Relaxed structures from a DFT study of interstitial H in amorphous In-Ga oxide (In:Ga = 1:5)

They can include metastable forms and reference structures, such as a clean host or a free molecule. Learned potentials proposed many of the starting structures, and made any amorphous part.

A periodic cell (Ga60HIn12O108, charge -1), relaxed in HSE06:
181
Lattice="12.9408 0 0 0 12.9408 0 0 0 12.9408" pbc="T T T"
O 9.587 12.35 0.031
Ga 6.134 5.365 0.114
O 6.094 8.623 0.109
In 12.191 8.157 0.228
Ga 10.04 1.233 0.367
O 8.304 1.839 0.383
O 5.816 2.017 0.402
Ga 7.898 8.363 0.406
Ga 5.118 10.269 0.371
O 2.889 2.249 0.463
O 8.589 10.019 0.621
In 2.77 0.227 0.819
O 6.496 11.583 0.775
O 7.525 4.348 0.852
O 1.097 8.482 0.973
Ga 5.663 0.247 1.097
O 12.927 6.119 1.138
O 11.659 0.61 1.215
O 0.235 3.375 1.165
O 10.507 2.825 1.327
Ga 9.382 4.267 1.303
O 11.806 10.875 1.407
O 10.589 8.232 1.461
O 1.41 11.863 1.505
Ga 2.022 3.418 1.602
Ga 1.948 6.802 1.557
Ga 7.062 2.606 1.741
O 2.84 5.073 1.71
O 5.433 6.103 1.676
O 8.052 7.151 1.768
In 2.25 9.977 1.824
Ga 12.095 2.218 2.164
O 10.368 5.522 2.218
In 9.977 10.144 2.158
O 4.449 10.402 2.15
O 4.257 0.151 2.321
Ga 12.7 12.381 2.275
O 6.951 0.845 2.483
O 3.091 8.061 2.673
O 0.605 1.153 2.825
Ga 4.416 4.973 2.841
O 5.207 3.259 2.937
Ga 12.195 5.866 2.891
Ga 6.61 6.946 2.872
Ga 9.694 7.231 2.872
O 8.37 3.262 2.993
O 9.685 11.906 3.304
O 1.172 6.521 3.417
O 2.096 3.237 3.453
Ga 4.409 9.102 3.535
Ga 7.981 12.677 3.524
O 9.188 8.947 3.676
Ga 4.91 11.991 3.69
O 6.121 8.478 3.751
O 1.269 9.723 3.751
O 11.24 2.24 3.941
O 11.374 7.224 3.91
O 6.715 11.414 3.901
O 12.694 4.552 4.135
O 5.997 5.702 4.127
O 12.391 11.848 4.064
Ga 9.458 2.336 4.231
Ga 1.576 1.629 4.346
O 8.594 6.332 4.314
Ga 1.847 8.032 4.341
Ga 1.691 4.883 4.395
O 3.51 5.397 4.442
Ga 4.781 2.305 4.475
In 7.499 4.424 4.561
O 4.041 10.632 4.581
In 7.586 9.714 4.793
Ga 1.035 11.224 4.828
O 4.857 0.493 4.928
O 8.552 0.892 4.911
O 2.034 12.822 4.907
Ga 10.742 11.5 4.95
O 3.481 8.284 5.237
Ga 12.133 3.21 5.272
Ga 11.873 8.166 5.367
O 6.226 2.96 5.481
O 9.167 3.652 5.474
O 3.198 2.237 5.552
In 4.697 6.587 5.725
O 9.005 10.999 5.724
O 0.66 2.278 5.835
O 11.625 9.967 5.771
Ga 9.018 6.975 5.938
O 0.603 7.562 5.9
Ga 3.347 0.348 6.177
O 1.472 4.817 6.306
Ga 3.713 9.988 6.325
O 1.739 10.523 6.342
O 7.912 8.35 6.44
O 10.726 12.815 6.382
Ga 8.775 12.651 6.49
O 10.579 7.709 6.707
O 5.744 9.868 6.748
O 6.93 12.876 6.669
Ga 6.785 1.794 6.755
O 11.329 3.405 6.897
Ga 2.041 3.046 7.066
O 4.006 11.81 7.088
Ga 0.721 6.21 7.247
Ga 6.23 8.072 7.247
Ga 9.515 3.79 7.327
O 9.098 5.657 7.28
Ga 5.772 11.636 7.45
O 3.925 6.283 7.649
H 8.34 9.491 7.654
In 10.879 9.654 7.749
O 8.096 2.693 7.79
O 2.59 1.111 7.859
O 3.15 9.078 7.942
O 3.661 3.449 8.014
Ga 1.544 9.955 8.037
Ga 10.897 12.868 8.233
O 5.778 1.836 8.284
O 8.838 9.99 8.33
O 12.059 6.062 8.353
Ga 10.272 6.54 8.436
O 9.03 12.818 8.419
Ga 12.062 3.107 8.611
O 0.93 3.397 8.635
O 12.893 9.211 8.574
Ga 4.422 4.902 8.734
O 1.506 6.833 8.795
O 11.832 1.256 9.01
O 6.295 4.713 9.042
Ga 3.239 7.441 8.96
O 11.292 11.271 8.997
Ga 4.123 1.896 9.082
O 10.416 3.776 9.174
O 6.506 7.755 9.165
O 6.346 11.591 9.159
Ga 6.916 2.942 9.321
O 1.483 11.341 9.296
Ga 8.149 11.472 9.338
Ga 2.195 0.058 9.4
O 10.586 8.206 9.487
O 4.006 0.112 9.802
In 12.781 7.46 9.848
O 9.04 6.022 9.875
Ga 7.166 6.13 9.862
O 3.839 5.884 10.148
In 12.775 10.63 10.371
Ga 1.466 3.084 10.457
O 3.601 8.441 10.5
O 1.215 1.13 10.56
O 3.305 2.78 10.559
O 8.16 2.905 10.699
O 5.741 2.286 10.789
Ga 5.329 12.247 10.844
Ga 12.28 1.151 10.878
O 12.504 3.142 10.946
Ga 9.953 3.209 10.864
Ga 9.75 9.193 10.883
O 8.587 10.609 10.902
In 5.606 8.478 10.977
O 0.732 8.821 11.228
O 5.493 10.512 11.433
O 7.118 12.853 11.377
O 10.555 1.599 11.539
Ga 9.912 6.259 11.49
O 1.58 4.579 11.643
O 6.591 6.411 11.594
O 11.768 6.619 11.568
O 12.352 12.32 11.553
Ga 7.2 1.723 11.848
Ga 3.205 5.433 11.797
O 11.244 9.834 11.8
O 9.032 7.82 11.926
Ga 2.444 8.609 11.975
Ga 4.375 2.591 12.137
O 10.127 4.587 12.249
O 4.622 4.436 12.491
In 12.582 4.65 12.532
Ga 7.962 11.516 12.534
O 4.406 12.927 12.502
O 2.753 6.936 12.734
Ga 11.214 11.546 12.75
O 3.225 9.984 12.877
